Relaxed crystal structures

Cs2CuAuCl6 (I4/mmm), relaxed in HSE06:
{"group": "I4/mmm", "cell": {"a": 7.478, "c": 11.049}, "sites": [["Cs", "4d", 0, 0.5, 0.25], ["Cu", "2a", 0, 0, 0], ["Au", "2b", 0, 0, 0.5], ["Cl", "4e", 0, 0, 0.1939], ["Cl", "8h", 0.2817, 0.2817, 0]]}

Cs2AgCuCl6 (I4/mmm), relaxed in HSE06:
{"group": "I4/mmm", "cell": {"a": 7.255, "c": 11.208}, "sites": [["Cs", "4d", 0, 0.5, 0.25], ["Ag", "2a", 0, 0, 0], ["Cu", "2b", 0, 0, 0.5], ["Cl", "4e", 0, 0, 0.2129], ["Cl", "8h", 0.2864, 0.2864, 0]]}

Cs2SnGeCl6 (Fm-3m), relaxed in HSE06:
{"group": "Fm-3m", "cell": {"a": 10.905}, "sites": [["Cs", "8c", 0.25, 0.25, 0.25], ["Ge", "4a", 0, 0, 0], ["Sn", "4b", 0.5, 0.5, 0.5], ["Cl", "24e", 0.2433, 0, 0]]}

Cs2AgBiCl6 (Fm-3m), relaxed in HSE06:
{"group": "Fm-3m", "cell": {"a": 10.894}, "sites": [["Cs", "8c", 0.25, 0.25, 0.25], ["Bi", "4a", 0, 0, 0], ["Ag", "4b", 0.5, 0.5, 0.5], ["Cl", "24e", 0.2481, 0, 0]]}
